Relaxed point defects in Mo2TeSe3 (Cmce)

Each is one defect in a periodic cell, named by the atoms that it adds and removes. Nearby atoms may have rearranged, and its site needn't be the most stable one. Unless it was free, the lattice is the bulk crystal's, which may come from another functional.

Se in place of one Mo atom (Mo23Se37Te12, charge -2), loosely relaxed in r2SCAN+rVV10:
72
Lattice="-10.073 -5.817 0 10.073 -5.817 0 0 0 13.4983" pbc="T T T"
Te -0.003 -7.448 1.19
Te -3.405 -1.993 1.493
Te 3.405 -1.99 1.499
Se -4.972 -4.945 1.673
Se 4.966 -4.943 1.675
Se 8.334 -4.918 1.738
Se -1.685 -4.805 1.727
Se 1.683 -4.804 1.723
Se -0.001 -1.909 1.746
Se -3.264 -7.866 1.823
Se 3.264 -7.865 1.826
Se -8.363 -4.896 1.76
Se 0.04 -8.906 3.424
Mo -4.977 -6.816 3.37
Mo 4.982 -6.817 3.367
Mo -1.551 -6.72 3.383
Mo 1.547 -6.712 3.384
Mo -6.62 -4.072 3.363
Mo 6.622 -4.072 3.356
Mo -3.396 -3.953 3.375
Mo 3.383 -3.956 3.374
Mo 0.002 -3.847 3.361
Mo -1.721 -1.032 3.368
Mo 1.713 -1.024 3.371
Se -8.307 -4.935 5.014
Se 8.294 -4.947 5.012
Se -1.676 -4.794 5.009
Se 1.675 -4.792 5.015
Se -3.411 -1.993 4.974
Se 3.411 -1.995 4.969
Se -4.991 -4.948 5.062
Se 4.993 -4.945 5.055
Te -3.273 -7.883 5.188
Te 3.275 -7.875 5.187
Se -0.005 -7.362 5.349
Te -0.003 -1.914 5.25
Te 0.001 -9.687 8.24
Te -3.356 -3.863 8.247
Te 3.361 -3.863 8.246
Se -8.382 -6.782 8.472
Se -5.044 -6.788 8.465
Se -1.672 -6.784 8.476
Se 1.679 -6.785 8.477
Se 5.051 -6.788 8.465
Se 8.387 -6.781 8.473
Se -6.713 -3.882 8.51
Se 0.003 -3.871 8.514
Se 6.718 -3.882 8.511
Mo -6.714 -7.723 10.134
Mo -3.363 -7.733 10.112
Mo 0.003 -7.724 10.131
Mo 3.37 -7.734 10.112
Mo 6.72 -7.723 10.134
Mo -8.389 -4.868 10.127
Mo -5.036 -4.87 10.124
Mo -1.676 -4.864 10.123
Mo 1.682 -4.864 10.124
Mo 5.042 -4.87 10.123
Mo 8.394 -4.868 10.129
Mo 0.003 -1.904 10.12
Se 0.002 -9.692 11.735
Se -3.357 -3.876 11.732
Se 3.363 -3.876 11.732
Se -5.024 -6.787 11.777
Se -1.696 -6.784 11.767
Se 1.704 -6.785 11.767
Se 5.03 -6.786 11.776
Se -1.666 -0.966 11.786
Se 1.673 -0.965 11.785
Te -3.355 -9.684 12.016
Te 3.359 -9.685 12.015
Te 0.003 -3.862 12.008

Se in place of one Mo atom (Mo23Se37Te12, charge -1, atomic moments summing to 0.9 μB), loosely relaxed in r2SCAN+rVV10:
72
Lattice="-10.073 -5.817 0 10.073 -5.817 0 0 0 13.4983" pbc="T T T"
Te 0 -7.471 1.199
Te -3.415 -2.003 1.485
Te 3.418 -2.005 1.484
Se -8.32 -4.91 1.741
Se -4.972 -4.939 1.678
Se 4.968 -4.937 1.68
Se 8.313 -4.912 1.737
Se -1.674 -4.815 1.724
Se 1.67 -4.813 1.722
Se -3.275 -7.848 1.808
Se 3.27 -7.849 1.81
Se -0.002 -1.878 1.781
Se 0.005 -8.932 3.418
Mo -8.29 -6.827 3.376
Mo -4.983 -6.816 3.369
Mo 4.982 -6.816 3.368
Mo 8.293 -6.825 3.376
Mo -1.559 -6.733 3.385
Mo 1.556 -6.727 3.385
Mo -6.61 -4.031 3.358
Mo -3.38 -3.965 3.376
Mo 3.369 -3.965 3.376
Mo 6.609 -4.03 3.356
Mo -0.001 -3.85 3.363
Se -8.266 -4.944 5.032
Se 8.267 -4.942 5.028
Se -1.665 -4.804 5.017
Se 1.661 -4.801 5.022
Se -3.427 -2.006 4.983
Se 3.428 -2.01 4.984
Se -4.992 -4.939 5.056
Se 4.992 -4.939 5.053
Te -3.285 -7.865 5.203
Te 3.281 -7.863 5.201
Te -0.002 -1.883 5.232
Se -0.003 -7.388 5.343
Te 0.002 -9.689 8.241
Te -3.354 -3.864 8.248
Te 3.36 -3.865 8.248
Se -8.381 -6.784 8.471
Se -5.045 -6.789 8.466
Se -1.671 -6.785 8.476
Se 1.678 -6.786 8.476
Se 5.052 -6.79 8.465
Se 8.387 -6.784 8.472
Se -6.712 -3.883 8.51
Se 0.003 -3.871 8.512
Se 6.718 -3.883 8.51
Mo -6.714 -7.725 10.133
Mo -3.362 -7.733 10.111
Mo 0.003 -7.727 10.129
Mo 3.37 -7.734 10.111
Mo 6.72 -7.724 10.133
Mo -8.388 -4.869 10.125
Mo -5.035 -4.871 10.122
Mo -1.674 -4.865 10.122
Mo 1.68 -4.865 10.123
Mo 5.041 -4.872 10.121
Mo 8.394 -4.869 10.126
Mo 0.004 -1.905 10.118
Se 0.003 -9.695 11.733
Se -3.356 -3.878 11.73
Se 3.362 -3.878 11.73
Se -5.024 -6.788 11.774
Se -1.695 -6.786 11.764
Se 1.702 -6.787 11.765
Se 5.03 -6.787 11.774
Se -1.666 -0.967 11.783
Se 1.673 -0.967 11.783
Te -3.356 -9.685 12.008
Te 3.361 -9.685 12.008
Te 0.002 -3.859 12.004

Se in place of one Mo atom (Mo23Se37Te12, charge +1, atomic moments summing to 0.7 μB), relaxed in r2SCAN+rVV10:
72
Lattice="-10.073 -5.817 0 10.073 -5.817 0 0 0 13.4983" pbc="T T T"
Te -0.003 -7.637 1.417
Te -6.694 -7.755 1.457
Te 6.691 -7.753 1.462
Se -4.969 -4.87 1.691
Se 4.967 -4.868 1.688
Se -8.244 -4.831 1.715
Se -1.684 -4.78 1.665
Se 1.676 -4.784 1.661
Se 8.243 -4.842 1.718
Se -3.355 -7.766 1.76
Se 3.35 -7.763 1.763
Se -0.002 -1.909 1.752
Mo -1.694 -6.677 3.322
Mo 1.689 -6.675 3.326
Mo -0.003 -3.874 3.336
Mo -8.318 -6.802 3.376
Mo -5.018 -6.776 3.363
Mo 5.013 -6.773 3.364
Mo 8.315 -6.804 3.379
Mo -6.591 -3.921 3.369
Mo -3.347 -3.893 3.359
Mo 3.336 -3.892 3.355
Mo 6.59 -3.924 3.368
Se 0.005 -10.578 3.5
Se 0.003 -7.809 4.684
Se 6.671 -7.779 4.991
Se -4.961 -4.871 5.036
Se 4.958 -4.867 5.035
Se -1.656 -4.807 5.006
Se 1.653 -4.801 5.007
Se 3.396 -1.966 4.991
Se -8.118 -4.92 5.125
Se 8.12 -4.919 5.123
Te -3.318 -7.759 5.229
Te 3.314 -7.757 5.231
Te 0 -1.95 5.259
Te 0.001 -9.679 8.256
Te -3.354 -3.865 8.269
Te 3.357 -3.866 8.27
Se -3.357 -9.692 8.533
Se -8.381 -6.787 8.489
Se -5.042 -6.786 8.489
Se -1.664 -6.783 8.49
Se 1.668 -6.782 8.491
Se 5.047 -6.786 8.489
Se 8.385 -6.786 8.49
Se -6.711 -3.875 8.533
Se 0.002 -3.878 8.533
Mo -3.354 -7.725 10.133
Mo 0.002 -7.727 10.15
Mo 3.358 -7.725 10.134
Mo -8.393 -4.866 10.137
Mo -5.034 -4.869 10.141
Mo -1.675 -4.867 10.144
Mo 1.679 -4.866 10.145
Mo 5.039 -4.869 10.141
Mo 8.397 -4.866 10.137
Mo 0.002 -1.908 10.13
Mo -6.712 -7.725 10.151
Mo 6.716 -7.725 10.152
Se 0.002 -9.696 11.748
Se -5.022 -6.785 11.792
Se -1.683 -6.785 11.793
Se 1.687 -6.786 11.793
Se 5.026 -6.784 11.792
Se -3.357 -3.877 11.751
Se 3.361 -3.877 11.751
Se -1.665 -0.965 11.791
Se 1.669 -0.965 11.79
Te -3.355 -9.684 12.014
Te 3.359 -9.685 12.014
Te 0.001 -3.856 12.013

Te in place of one Mo atom (Mo23Se36Te13, charge -2), relaxed in r2SCAN+rVV10:
72
Lattice="-10.073 -5.817 0 10.073 -5.817 0 0 0 13.4983" pbc="T T T"
Te -0.005 -7.455 1.231
Te -3.408 -1.993 1.479
Te 3.411 -2.001 1.485
Se -8.312 -4.942 1.716
Se -4.989 -4.924 1.685
Se 4.986 -4.925 1.685
Se 8.307 -4.939 1.719
Se -1.7 -4.803 1.723
Se 1.692 -4.806 1.72
Se -3.298 -7.826 1.802
Se 3.293 -7.826 1.804
Se -0.003 -1.921 1.768
Te 0.027 -9.238 3.418
Mo -5 -6.81 3.372
Mo 5.003 -6.811 3.371
Mo -1.625 -6.705 3.38
Mo 1.616 -6.703 3.381
Mo -6.619 -4.011 3.362
Mo 6.616 -4.008 3.361
Mo -3.399 -3.936 3.379
Mo -0.002 -3.867 3.364
Mo 3.387 -3.946 3.378
Mo -1.753 -1.052 3.373
Mo 1.749 -1.055 3.372
Se -8.263 -4.972 5.048
Se 8.262 -4.965 5.042
Se -1.689 -4.797 5.017
Se 1.681 -4.799 5.021
Se -3.415 -1.993 4.998
Se 3.416 -2.003 4.99
Se -5.009 -4.924 5.055
Se 5.009 -4.927 5.054
Te -3.301 -7.842 5.21
Te 3.297 -7.839 5.208
Te -0.003 -1.928 5.238
Se -0.006 -7.393 5.294
Te 0.002 -9.679 8.238
Te -3.355 -3.858 8.247
Te 3.36 -3.859 8.246
Se -3.354 -9.691 8.51
Se 3.361 -9.692 8.51
Se -8.383 -6.779 8.472
Se -5.046 -6.781 8.464
Se -1.67 -6.778 8.473
Se 1.677 -6.779 8.474
Se 5.054 -6.781 8.463
Se 8.389 -6.778 8.473
Se 0.004 -3.868 8.513
Mo -6.714 -7.718 10.133
Mo -3.361 -7.723 10.109
Mo 0.003 -7.719 10.13
Mo 3.369 -7.724 10.109
Mo 6.72 -7.718 10.133
Mo -8.391 -4.863 10.125
Mo -5.036 -4.864 10.122
Mo -1.674 -4.861 10.123
Mo 1.681 -4.861 10.124
Mo 5.042 -4.865 10.121
Mo 8.397 -4.862 10.126
Mo 0.004 -1.903 10.12
Se 0.003 -9.687 11.735
Se -3.356 -3.872 11.731
Se 3.363 -3.872 11.731
Se -8.4 -6.779 11.783
Se -5.023 -6.78 11.776
Se -1.695 -6.78 11.768
Se 1.702 -6.781 11.768
Se 5.03 -6.779 11.775
Se -1.665 -0.962 11.783
Te -3.355 -9.676 12.007
Te 3.359 -9.676 12.007
Te 0.003 -3.861 12.013

Te in place of one Mo atom (Mo23Se36Te13, charge -1, atomic moments summing to 0.9 μB), relaxed in r2SCAN+rVV10:
72
Lattice="-10.073 -5.817 0 10.073 -5.817 0 0 0 13.4983" pbc="T T T"
Te -0.001 -7.479 1.25
Te -3.422 -2.009 1.474
Te 3.424 -2.014 1.476
Se -8.29 -4.947 1.712
Se -4.994 -4.918 1.689
Se 4.992 -4.919 1.689
Se 8.288 -4.944 1.716
Se -1.692 -4.809 1.72
Se 1.685 -4.808 1.718
Se -3.305 -7.809 1.789
Se 3.299 -7.81 1.791
Se -0.003 -1.893 1.79
Te 0.01 -9.281 3.409
Mo -8.271 -6.851 3.374
Mo -5.001 -6.808 3.374
Mo 5.002 -6.809 3.372
Mo 8.271 -6.847 3.375
Mo -1.64 -6.712 3.381
Mo 1.635 -6.706 3.381
Mo -6.617 -3.977 3.365
Mo 3.377 -3.955 3.379
Mo 6.614 -3.973 3.365
Mo -3.388 -3.95 3.38
Mo -0.002 -3.867 3.364
Se -1.678 -4.802 5.023
Se 1.671 -4.8 5.027
Se -3.43 -2.006 5
Se 3.43 -2.013 4.998
Se -8.241 -4.971 5.056
Se 8.24 -4.965 5.052
Se -5.011 -4.917 5.054
Se 5.011 -4.92 5.052
Te -3.308 -7.824 5.226
Te 3.302 -7.824 5.223
Te -0.002 -1.9 5.223
Se -0.002 -7.419 5.267
Te 0.002 -9.682 8.24
Te -3.354 -3.861 8.249
Te 3.36 -3.861 8.249
Se -3.354 -9.693 8.511
Se -8.381 -6.781 8.472
Se -5.047 -6.783 8.466
Se -1.669 -6.78 8.472
Se 1.676 -6.78 8.473
Se 5.054 -6.783 8.465
Se 8.388 -6.781 8.473
Se -6.712 -3.876 8.51
Se 0.004 -3.868 8.512
Mo -6.713 -7.721 10.133
Mo -3.361 -7.725 10.109
Mo 0.003 -7.722 10.128
Mo 3.368 -7.725 10.109
Mo 6.72 -7.72 10.133
Mo -8.39 -4.865 10.124
Mo -5.035 -4.866 10.122
Mo -1.673 -4.861 10.122
Mo 1.68 -4.862 10.123
Mo 5.042 -4.866 10.121
Mo 8.396 -4.864 10.125
Mo 0.004 -1.903 10.118
Se 0.003 -9.69 11.733
Se -3.356 -3.875 11.73
Se 3.362 -3.875 11.729
Se -8.4 -6.78 11.781
Se -5.024 -6.781 11.774
Se -1.693 -6.782 11.765
Se 1.7 -6.783 11.766
Se 5.031 -6.781 11.774
Se -1.666 -0.963 11.781
Te -3.355 -9.677 12.003
Te 3.36 -9.677 12.003
Te 0.003 -3.857 12.006

Te in place of one Mo atom (Mo23Se36Te13, charge +1, atomic moments summing to 0.9 μB), relaxed in r2SCAN+rVV10:
72
Lattice="-10.073 -5.817 0 10.073 -5.817 0 0 0 13.4983" pbc="T T T"
Te 6.646 -7.777 1.439
Te -0.073 -7.553 1.391
Te 3.425 -2.031 1.445
Se -8.224 -5.019 1.645
Se 3.315 -7.783 1.749
Se -4.996 -4.889 1.691
Se 4.96 -4.915 1.681
Se 8.281 -4.904 1.748
Se 1.668 -4.814 1.696
Se -1.716 -4.729 1.679
Se -3.327 -7.798 1.79
Se -0.013 -1.892 1.783
Te 0.382 -9.489 3.395
Mo -5.026 -6.808 3.363
Mo 4.995 -6.8 3.365
Mo 8.261 -6.835 3.37
Mo 1.675 -6.706 3.364
Mo -1.708 -6.601 3.351
Mo 6.594 -4 3.351
Mo -6.627 -3.94 3.353
Mo -3.386 -3.884 3.364
Mo -0.016 -3.869 3.352
Mo 3.342 -3.944 3.37
Mo 1.807 -1.074 3.363
Se 6.638 -7.786 5.011
Se -5.006 -4.887 5.026
Se 4.978 -4.908 5.044
Se 8.236 -4.925 5.018
Se 1.652 -4.811 5.029
Se -1.703 -4.736 5.032
Se 3.426 -2.024 5.006
Se -0.091 -7.479 5.067
Se -8.159 -5.042 5.106
Te -3.324 -7.809 5.208
Te 3.312 -7.794 5.249
Te -0.016 -1.899 5.222
Te 0 -9.684 8.249
Te -3.355 -3.865 8.263
Te 3.36 -3.867 8.263
Se -3.355 -9.694 8.525
Se -8.38 -6.787 8.485
Se -5.039 -6.79 8.483
Se -1.667 -6.783 8.485
Se 1.671 -6.784 8.482
Se 5.051 -6.785 8.482
Se 8.386 -6.785 8.484
Se -6.711 -3.878 8.526
Se 0.002 -3.872 8.525
Mo -6.711 -7.726 10.145
Mo -3.353 -7.73 10.129
Mo 0.003 -7.726 10.141
Mo 3.361 -7.725 10.124
Mo 6.718 -7.724 10.145
Mo -8.391 -4.867 10.132
Mo -5.032 -4.87 10.133
Mo -1.674 -4.864 10.136
Mo 1.68 -4.866 10.135
Mo 5.042 -4.868 10.134
Mo 8.395 -4.867 10.134
Mo 0.002 -1.906 10.128
Se 0.003 -9.695 11.743
Se -3.356 -3.877 11.741
Se 3.361 -3.879 11.741
Se -5.021 -6.785 11.784
Se -1.683 -6.782 11.783
Se 1.691 -6.784 11.781
Se 5.028 -6.783 11.782
Se -1.667 -0.965 11.789
Se 1.674 -0.966 11.787
Te -3.355 -9.686 12.014
Te 3.361 -9.68 12.003
Te 0.003 -3.858 12.008

Mo in place of one Se atom (Mo25Se35Te12, charge -2, atomic moments summing to 1.6 μB), relaxed in r2SCAN+rVV10:
72
Lattice="-10.073 -5.817 0 10.073 -5.817 0 0 0 13.4983" pbc="T T T"
Te -6.679 -7.745 1.518
Te -3.413 -2.058 1.518
Te 0.076 -7.865 1.627
Se 8.23 -4.991 1.592
Se 1.689 -4.734 1.614
Se -8.368 -4.891 1.737
Se 4.983 -4.902 1.747
Se -3.313 -7.797 1.825
Se 3.369 -7.827 1.786
Se -5.012 -4.906 1.788
Se -1.672 -4.927 1.76
Se -0.014 -1.95 1.792
Mo -0.192 -10.027 3.286
Mo 1.79 -6.571 3.317
Mo -8.371 -6.786 3.393
Mo -5.008 -6.817 3.434
Mo -1.61 -6.831 3.427
Mo 5.007 -6.829 3.4
Mo -6.671 -3.968 3.449
Mo -3.346 -3.978 3.432
Mo 6.699 -3.999 3.372
Mo 0.019 -3.924 3.367
Mo 3.337 -3.869 3.385
Mo -1.772 -1.026 3.368
Mo 0.577 -8.179 4.683
Se 5.006 -4.873 5.021
Se -3.39 -2.011 5.019
Se 3.365 -1.947 5.036
Se 1.628 -10.669 5.063
Se 8.296 -4.968 5.055
Se -5.006 -4.917 5.104
Se -1.591 -4.932 5.063
Se 1.67 -4.799 5.061
Te -0.03 -1.969 5.232
Te -3.232 -7.86 5.286
Te 3.303 -7.775 5.338
Te -0.013 -9.601 8.208
Te -3.357 -3.814 8.232
Te 3.351 -3.813 8.237
Se -3.369 -9.641 8.507
Se 3.352 -9.635 8.495
Se -8.39 -6.731 8.454
Se -5.049 -6.734 8.454
Se -1.67 -6.727 8.459
Se 1.657 -6.721 8.464
Se 5.039 -6.729 8.462
Se 8.378 -6.73 8.462
Se -0.003 -3.823 8.508
Mo -1.687 -10.624 10.113
Mo 1.668 -10.624 10.101
Mo -6.722 -7.667 10.119
Mo -3.362 -7.67 10.104
Mo -0.003 -7.669 10.126
Mo 3.346 -7.67 10.106
Mo 6.708 -7.675 10.121
Mo -5.042 -4.815 10.104
Mo -1.681 -4.815 10.117
Mo 1.67 -4.811 10.125
Mo 5.03 -4.814 10.117
Mo -0.004 -1.852 10.103
Se -0.006 -9.638 11.721
Se -3.367 -3.827 11.719
Se 3.352 -3.815 11.727
Se -8.41 -6.723 11.763
Se -5.031 -6.728 11.764
Se -1.69 -6.734 11.774
Se 1.681 -6.732 11.778
Se 5.019 -6.734 11.768
Se 8.396 -6.73 11.764
Te -3.367 -9.621 11.993
Te 3.349 -9.634 11.986
Te -0.013 -3.803 12.001

Mo in place of one Se atom (Mo25Se35Te12, charge +1, atomic moments summing to 0.9 μB), relaxed in r2SCAN+rVV10:
72
Lattice="-10.073 -5.817 0 10.073 -5.817 0 0 0 13.4983" pbc="T T T"
Te -0.02 -7.802 1.388
Te -3.413 -1.991 1.566
Te 3.37 -1.994 1.564
Se -1.694 -4.861 1.748
Se -3.357 -7.816 1.816
Se 3.312 -7.813 1.82
Se -8.387 -4.89 1.756
Se -5.018 -4.911 1.778
Se 1.653 -4.864 1.752
Se 4.977 -4.911 1.779
Se 8.345 -4.891 1.758
Se -0.023 -1.941 1.796
Mo -0.022 -9.656 3.36
Mo -5.003 -6.81 3.442
Mo -1.587 -6.843 3.373
Mo 1.541 -6.842 3.38
Mo 4.962 -6.81 3.443
Mo 8.371 -6.798 3.417
Mo -6.716 -3.97 3.415
Mo -3.375 -3.963 3.437
Mo 3.334 -3.962 3.438
Mo 6.677 -3.967 3.415
Mo -0.021 -3.907 3.389
Mo 1.658 -0.982 3.413
Se 1.647 -10.669 5.04
Se -1.632 -4.916 5.048
Se 8.385 -4.85 5.045
Se -3.397 -1.978 5.028
Se 3.353 -1.976 5.027
Se -5.047 -4.898 5.091
Se 1.591 -4.912 5.052
Se 5.008 -4.895 5.091
Mo -0.03 -7.88 5.189
Te -3.238 -7.837 5.319
Te 3.195 -7.84 5.318
Te -0.021 -1.968 5.295
Te 0.01 -9.59 8.22
Te -3.341 -3.832 8.235
Te 3.361 -3.831 8.237
Se -3.356 -9.656 8.496
Se 3.381 -9.657 8.497
Se -5.032 -6.75 8.455
Se 5.054 -6.751 8.453
Se -8.37 -6.748 8.451
Se -1.646 -6.736 8.473
Se 1.671 -6.735 8.477
Se 8.393 -6.747 8.453
Se 0.012 -3.835 8.509
Mo -1.67 -10.638 10.092
Mo 1.695 -10.639 10.09
Mo -6.703 -7.687 10.113
Mo -3.347 -7.691 10.1
Mo 0.012 -7.676 10.141
Mo 3.37 -7.691 10.101
Mo 6.726 -7.687 10.113
Mo -5.021 -4.833 10.108
Mo -1.665 -4.82 10.119
Mo 1.689 -4.82 10.123
Mo 5.045 -4.833 10.106
Mo 0.012 -1.862 10.099
Se 0.013 -9.664 11.706
Se -3.35 -3.833 11.721
Se 3.374 -3.833 11.722
Se -5.016 -6.751 11.761
Se 5.04 -6.75 11.76
Se -8.39 -6.735 11.753
Se -1.687 -6.74 11.769
Se 1.71 -6.741 11.772
Se 8.413 -6.736 11.754
Te -3.345 -9.65 11.981
Te 3.367 -9.651 11.982
Te 0.011 -3.811 11.997

Mo in place of one Se atom (Mo25Se35Te12, charge -1, atomic moments summing to 2.6 μB), loosely relaxed in r2SCAN+rVV10:
72
Lattice="-10.073 -5.817 0 10.073 -5.817 0 0 0 13.4983" pbc="T T T"
Te 0.022 -7.802 1.465
Te -3.361 -1.985 1.525
Te 3.394 -1.979 1.526
Se -8.362 -4.885 1.705
Se -4.992 -4.895 1.739
Se -1.665 -4.878 1.73
Se 1.697 -4.85 1.711
Se 5.027 -4.89 1.746
Se 8.384 -4.886 1.704
Se -3.323 -7.792 1.783
Se 3.375 -7.797 1.76
Se 0.014 -1.945 1.765
Mo 0.015 -9.751 3.323
Mo 1.668 -6.8 3.333
Mo -8.375 -6.788 3.378
Mo -4.994 -6.803 3.398
Mo -1.606 -6.816 3.367
Mo 5.025 -6.804 3.396
Mo -6.691 -3.948 3.369
Mo -3.341 -3.947 3.4
Mo 0.013 -3.91 3.363
Mo 3.371 -3.941 3.398
Mo 6.725 -3.944 3.381
Mo -1.669 -0.976 3.376
Se -1.638 -10.658 5.013
Se 1.672 -10.639 5.007
Se -5.026 -4.885 5.043
Se -1.606 -4.91 5.026
Se 1.637 -4.913 5.015
Se 5.052 -4.884 5.045
Se -3.35 -1.968 4.996
Se 3.381 -1.965 4.998
Mo 0.106 -7.889 5.348
Te -3.215 -7.811 5.271
Te 3.237 -7.82 5.258
Te 0.014 -1.964 5.254
Te -0.015 -9.6 8.209
Te -3.365 -3.839 8.232
Te 3.339 -3.839 8.232
Se -3.379 -9.661 8.499
Se 3.351 -9.662 8.496
Se -8.397 -6.755 8.455
Se -5.057 -6.758 8.457
Se 5.031 -6.757 8.456
Se 8.37 -6.755 8.455
Se -1.673 -6.747 8.473
Se 1.639 -6.75 8.467
Se -0.016 -3.843 8.508
Mo -1.692 -10.647 10.099
Mo 1.665 -10.644 10.095
Mo -6.728 -7.695 10.118
Mo -3.371 -7.696 10.106
Mo -0.016 -7.687 10.144
Mo 3.342 -7.697 10.101
Mo 6.701 -7.695 10.118
Mo -5.048 -4.839 10.109
Mo -1.69 -4.83 10.123
Mo 1.661 -4.83 10.12
Mo 5.02 -4.839 10.109
Mo -0.014 -1.873 10.104
Se -0.014 -9.668 11.718
Se -3.375 -3.842 11.726
Se 3.345 -3.843 11.724
Se -5.041 -6.755 11.766
Se 5.012 -6.757 11.764
Se -8.416 -6.744 11.759
Se -1.709 -6.749 11.779
Se 1.682 -6.75 11.774
Se 8.389 -6.745 11.76
Te -3.369 -9.659 11.989
Te 3.341 -9.656 11.985
Te -0.012 -3.823 12.004

Mo in place of one Se atom (Mo25Se35Te12, charge -3, atomic moments summing to 0.9 μB), loosely relaxed in r2SCAN+rVV10:
72
Lattice="-10.073 -5.817 0 10.073 -5.817 0 0 0 13.4983" pbc="T T T"
Te -6.681 -7.744 1.522
Te -3.418 -2.056 1.522
Te 0.069 -7.857 1.611
Se 8.232 -4.99 1.594
Se 1.691 -4.73 1.604
Se -8.375 -4.885 1.745
Se 4.984 -4.898 1.743
Se -3.313 -7.798 1.83
Se 3.367 -7.83 1.793
Se -5.016 -4.904 1.792
Se -1.676 -4.924 1.759
Se -0.015 -1.952 1.788
Mo -0.197 -10.01 3.295
Mo 1.779 -6.574 3.315
Mo -8.38 -6.788 3.391
Mo -5.007 -6.814 3.438
Mo -1.606 -6.831 3.43
Mo 5.002 -6.818 3.398
Mo -3.348 -3.982 3.436
Mo 6.697 -4.002 3.375
Mo 0.02 -3.927 3.363
Mo 3.341 -3.873 3.385
Mo -1.768 -1.029 3.368
Mo -6.672 -3.971 3.461
Mo 0.603 -8.181 4.662
Se 5.003 -4.873 5.028
Se -3.396 -2.008 5.015
Se 3.361 -1.948 5.033
Se 1.628 -10.673 5.077
Se 8.296 -4.97 5.057
Se -5.005 -4.917 5.111
Se -1.588 -4.935 5.065
Se 1.671 -4.804 5.058
Te -0.031 -1.975 5.233
Te -3.229 -7.86 5.288
Te 3.299 -7.78 5.369
Te 0 -9.589 8.182
Te -3.355 -3.813 8.233
Te 3.35 -3.816 8.238
Se 1.653 -6.723 8.447
Se -3.365 -9.642 8.507
Se 3.35 -9.628 8.49
Se -8.392 -6.729 8.454
Se -5.051 -6.736 8.453
Se -1.667 -6.729 8.452
Se 5.038 -6.726 8.462
Se 8.382 -6.727 8.458
Se 0 -3.825 8.509
Mo -1.672 -10.621 10.11
Mo 1.66 -10.618 10.095
Mo -6.726 -7.668 10.121
Mo -3.355 -7.668 10.101
Mo 0 -7.671 10.122
Mo 3.336 -7.661 10.103
Mo 6.709 -7.673 10.121
Mo -5.039 -4.817 10.1
Mo -1.678 -4.822 10.116
Mo 1.67 -4.826 10.127
Mo 5.027 -4.815 10.116
Mo -0.004 -1.85 10.103
Se -0.002 -9.634 11.728
Se -3.366 -3.828 11.715
Se 3.35 -3.818 11.727
Se -8.413 -6.72 11.763
Se -5.03 -6.728 11.762
Se -1.685 -6.738 11.78
Se 1.674 -6.738 11.792
Se 5.017 -6.732 11.768
Se 8.398 -6.728 11.765
Te -3.362 -9.625 11.991
Te 3.347 -9.635 11.981
Te -0.011 -3.809 12.005

Mo in place of one Te atom (Mo25Se36Te11, charge -2, atomic moments summing to 1.7 μB), loosely relaxed in r2SCAN+rVV10:
72
Lattice="-10.073 -5.817 0 10.073 -5.817 0 0 0 13.4983" pbc="T T T"
Te -3.325 -1.961 1.438
Te 3.317 -1.959 1.44
Se -1.67 -4.951 1.635
Se 1.66 -4.949 1.635
Se -1.647 -10.543 1.67
Se 1.636 -10.538 1.671
Se -3.423 -7.799 1.693
Se 3.411 -7.799 1.694
Se -5.035 -4.888 1.704
Se 5.026 -4.888 1.7
Se -0.004 -1.885 1.677
Mo -0.006 -7.046 2.041
Mo -0.008 -9.631 3.338
Mo -5.086 -6.834 3.34
Mo 5.075 -6.833 3.337
Mo -8.414 -6.725 3.298
Mo 8.403 -6.726 3.299
Mo -6.694 -3.886 3.337
Mo -3.328 -3.926 3.319
Mo -0.003 -3.863 3.261
Mo 3.319 -3.928 3.318
Mo 6.683 -3.885 3.334
Mo -1.961 -6.831 3.449
Mo 1.951 -6.825 3.451
Se -0.005 -7.666 4.886
Se -3.295 -1.961 4.922
Se 3.286 -1.962 4.921
Se -1.679 -10.629 4.968
Se 1.665 -10.626 4.968
Se -5.021 -4.884 4.96
Se 5.011 -4.884 4.958
Se -1.662 -4.83 4.978
Se 1.654 -4.826 4.981
Te -0.003 -1.931 5.161
Te -3.519 -7.868 5.356
Te 3.509 -7.862 5.357
Te 0.009 -9.694 8.25
Te -3.346 -3.883 8.268
Te 3.365 -3.883 8.269
Se -5.039 -6.799 8.504
Se -1.661 -6.8 8.489
Se 1.682 -6.8 8.489
Se 5.061 -6.799 8.502
Se -6.705 -3.895 8.542
Se 0.011 -3.895 8.542
Se 6.726 -3.895 8.543
Se -1.676 -0.983 8.496
Se 1.697 -0.983 8.495
Mo -3.341 -7.743 10.142
Mo 0.01 -7.743 10.146
Mo 3.363 -7.743 10.141
Mo -8.389 -4.877 10.146
Mo 8.411 -4.877 10.148
Mo 0.011 -1.926 10.141
Mo -6.709 -7.742 10.16
Mo 6.729 -7.743 10.159
Mo -5.026 -4.881 10.153
Mo -1.666 -4.891 10.153
Mo 1.687 -4.892 10.154
Mo 5.048 -4.882 10.152
Se 0.011 -9.697 11.765
Se -5.014 -6.801 11.802
Se -1.661 -6.812 11.814
Se 1.683 -6.813 11.814
Se 5.036 -6.801 11.801
Se -3.347 -3.895 11.76
Se 3.367 -3.896 11.76
Se -1.654 -0.979 11.8
Se 1.675 -0.978 11.799
Te -3.343 -9.697 12.029
Te -6.709 -3.88 12.03
Te 0.01 -3.884 12.033
